Relaxed crystal structures

Be2GeO4 (R-3), relaxed in r2SCAN:
{"group": "R-3", "cell": {"a": 12.751, "c": 8.435}, "sites": [["Ge", "18f", 0.1947, 0.9818, 0.7502], ["Be", "18f", 0.194, 0.9854, 0.4156], ["Be", "18f", 0.1937, 0.98, 0.085], ["O", "18f", 0.2059, 0.1249, 0.75], ["O", "18f", 0.3409, 0.0021, 0.7501], ["O", "18f", 0.119, 0.9054, 0.9247], ["O", "18f", 0.1201, 0.9103, 0.5746]]}

Be2GeO4 (I-42d), relaxed in r2SCAN:
{"group": "I-42d", "cell": {"a": 6.273, "c": 6.161}, "sites": [["Ge", "4b", 0, 0, 0.5], ["Be", "8d", 0.1156, 0.25, 0.125], ["O", "16e", 0.2686, 0.4638, 0.1571]]}

Zn2GeO4 (I-42d), relaxed in r2SCAN:
{"group": "I-42d", "cell": {"a": 7.117, "c": 6.655}, "sites": [["Ge", "4b", 0, 0, 0.5], ["Zn", "8d", 0.1492, 0.25, 0.125], ["O", "16e", 0.2925, 0.4846, 0.1429]]}

PtGeO4 (Cmmm), relaxed in r2SCAN:
{"group": "Cmmm", "cell": {"a": 6.339, "b": 6.326, "c": 3.029}, "sites": [["Pt", "2a", 0, 0, 0], ["Ge", "2c", 0.5, 0, 0.5], ["O", "4g", 0.3152, 0, 0], ["O", "4j", 0, 0.203, 0.5]]}

Be2GeO4 (P21/c), relaxed in r2SCAN:
{"group": "P2_1/a", "cell": {"a": 7.617, "b": 4.86, "c": 7.392, "beta": 105.21}, "sites": [["Ge", "4e", 0.3492, 0.0884, 0.2552], ["Be", "4e", 0.2324, 0.5904, 0.3809], ["Be", "4e", 0.4733, 0.5973, 0.1334], ["O", "4e", 0.5316, 0.9021, 0.2159], ["O", "4e", 0.1486, 1.0428, 0.0801], ["O", "4e", 0.2946, 0.9113, 0.4438], ["O", "4e", 0.3844, 0.4419, 0.2883]]}

Be2GeO4 (I-4), relaxed in r2SCAN:
{"group": "I-4", "cell": {"a": 4.06, "c": 7.717}, "sites": [["Ge", "2a", 0, 0, 0], ["Be", "2b", 0, 0, 0.5], ["Be", "2c", 0, 0.5, 0.25], ["O", "8g", 0.2335, 0.2886, 0.1197]]}
